Relaxed surfaces of BaZnGa (P-6m2)

Miller indices refer to the conventional cell with roughly a = 4.4 Å, c = 5.2 Å. A slab's termination, or an adsorbate's site, needn't be the most stable one. Unless it was free, the lattice is the bulk crystal's, which may come from another functional.

A (10-11) slab (4 Ba, 4 Ga and 4 Zn atoms, net moment 0.5 μB), relaxed in r2SCAN with the first 6 atoms held:
12
Lattice="4.3986 0 0 2.1993 6.389 0 0 0 25.9938" pbc="T T F"
Zn 2.199 5.42 10.958
Ba 2.199 1.847 11.468
Ga 4.399 4.663 11.978
Zn 4.399 3.149 14.016
Ba 2.199 5.965 14.526
Ga 2.199 2.391 15.036
Zn 2.199 1.213 8.171
Ba 4.399 4.132 8.422
Ga 4.399 0.492 8.879
Zn 2.199 0.962 17.131
Ba 4.399 3.674 17.66
Ga 4.399 0.135 17.813

A (0001) slab (6 Ba, 6 Ga and 6 Zn atoms, net moment 1.4 μB), relaxed in r2SCAN:
18
Lattice="4.3986 0 0 0 7.6185 0 0 0 31.1877" pbc="T T F"
Ba 0 7.612 8.365
Ga 2.199 1.294 10.454
Zn 2.199 6.307 10.492
Zn 0 2.583 10.558
Ga 0 5.073 10.621
Ba 2.199 3.789 13.03
Ba 0 0.009 13.081
Ga 2.199 1.267 15.587
Zn 0 2.538 15.613
Ga 0 5.077 15.601
Zn 2.199 6.347 15.575
Ba 2.199 3.818 18.107
Ba 0 7.598 18.158
Ga 2.199 1.263 20.566
Zn 2.199 6.393 20.629
Zn 0 2.497 20.695
Ga 0 5.103 20.734
Ba 2.199 3.803 22.822

A (11-22) slab (7 Ba, 7 Ga and 7 Zn atoms, net moment 1.8 μB), relaxed in r2SCAN:
21
Lattice="6.7569 0 0 0 7.6185 0 0 0 25.8169" pbc="T T F"
Ba 5.542 3.694 7.873
Ga 2.26 2.544 8.119
Zn 1.906 4.979 8.236
Zn 0.59 1.316 9.547
Ba 3.968 7.582 9.537
Ga 0.496 6.457 9.599
Ga 5.791 2.55 11.159
Zn 5.799 5.097 11.154
Ba 2.513 3.811 11.382
Ba 1.03 0.05 12.908
Zn 4.409 1.27 12.908
Ga 4.409 6.395 12.908
Ba 6.304 3.811 14.435
Ga 3.027 2.55 14.658
Zn 3.019 5.097 14.663
Ga 1.565 6.457 16.217
Zn 1.471 1.316 16.27
Ba 4.849 7.582 16.28
Zn 0.155 4.979 17.581
Ga 6.557 2.544 17.697
Ba 3.276 3.694 17.944

A (11-23) slab (16 Ba, 16 Ga and 16 Zn atoms, net moment 0.4 μB), relaxed in r2SCAN with the first 16 atoms held:
48
Lattice="9.1843 0 0 2.8646 13.8647 0 0 0 26.5986" pbc="T T F"
Ga 3.244 4.269 11.949
Zn 2.19 6.58 11.949
Ga 9.268 11.202 11.949
Zn 8.215 13.512 11.949
Ba 5.729 6.798 12.624
Ba 11.754 13.73 12.624
Ga 3.244 0.083 13.299
Zn 2.19 2.394 13.299
Ga 9.268 7.015 13.299
Zn 8.215 9.326 13.299
Ba 5.729 2.611 13.974
Ba 2.569 9.544 13.974
Ga 9.268 2.829 14.649
Zn 8.215 5.14 14.649
Ga 6.108 9.761 14.649
Zn 5.055 12.072 14.649
Zn 5.459 12.262 8.282
Ba 3.244 5.584 8.732
Ba 9.193 12.588 8.664
Ga 7.06 3.262 8.775
Zn 8.545 1.228 9.28
Ga 6.654 5.671 9.372
Ga 3.308 12.88 9.428
Zn 5.458 7.883 9.464
Ba 3.008 1.32 10.035
Ba 9.022 8.287 10.103
Ga 3.244 8.491 10.484
Zn 2.267 10.822 10.511
Ga 6.386 1.544 10.617
Zn 5.345 3.854 10.674
Ba 5.744 10.976 11.336
Ba 9.04 4.086 11.455
Ba 2.457 5.272 15.156
Ba 8.57 12.271 15.255
Ga 6.156 5.639 16.028
Zn 5.053 7.921 15.953
Zn 8.104 0.913 16.059
Ga 2.875 12.506 16.069
Ba 2.42 1.054 16.528
Ba 8.52 8.065 16.52
Zn 11.146 10.458 17.145
Ga 5.852 1.486 17.16
Ga 2.841 8.113 17.246
Zn 4.917 3.767 17.322
Ga 4.366 6.215 17.84
Ba 8.22 3.711 17.866
Ba 5.168 10.704 17.933
Zn 7.775 13.318 18.299
